Relaxed structures: Ag9In4 with Zn on 14 of 36 Ag sites and Sn on 3 of 16 In sites

The cell and atoms relaxed within their starting symmetry. The learned potential PET-MAD chose the sites of any additives.

The crystal (Ag22In13Sn3Zn14), relaxed in r2SCAN:
52
Lattice="10.3317 -0.0454 0.651 -0.0367 9.5414 -0.0042 0.6695 -0.0134 10.0242" pbc="T T T"
In 2.775 3.135 0.496
Ag 0.065 6.177 0.55
Zn 0.768 1.028 0.966
Sn 7.354 6.484 1.348
Ag 5.063 4.681 1.422
Ag 4.603 7.496 1.517
Zn 5.36 2.003 1.558
Ag 1.615 8.22 1.789
Zn 9.228 8.681 1.777
Ag 8.156 1.692 2.049
Ag 2.456 5.495 2.341
Zn 8.942 4.389 2.685
In 3.74 0.255 2.956
Sn 0.802 2.854 3.129
In 6.76 8.967 3.263
Ag 3.751 3.077 3.541
Zn 0.397 0.125 3.702
In 6.611 3.463 3.88
In 4.715 5.998 4.095
In 10.407 6.544 4.187
Ag 7.585 6.248 4.326
Ag 2.422 7.921 4.676
Ag 8.375 1.355 4.935
Ag 1.872 4.723 5.127
Zn 2.369 1.322 5.222
Zn 5.51 1.1 5.296
Ag 9.168 4.183 5.428
Zn 8.779 8.309 5.594
Ag 6.011 8.033 5.917
Ag 0.438 -0.007 6.525
In 4.042 3.265 6.482
Ag 6.915 3.007 6.827
Ag 3.802 6.251 6.76
In 0.934 6.791 6.831
In 3.717 9.15 7.116
Sn 7.629 5.915 7.309
In 10.202 2.747 7.505
In 7.687 0.361 7.633
Zn 2.025 4.512 8.127
Ag 2.22 1.708 8.254
Ag 5.36 4.68 8.612
Zn 5.878 7.586 8.738
Zn 5.547 1.91 8.856
Zn 9.713 5.185 9.112
Ag 9.168 7.83 9.085
Zn 1.461 8.653 9.127
In 3.399 6.564 9.609
Zn 9.837 0.857 9.7
In 7.859 3.317 9.848
Ag 4.066 0.091 9.991
Ag 7.063 9.427 10.356
Ag 10.828 3.28 10.646
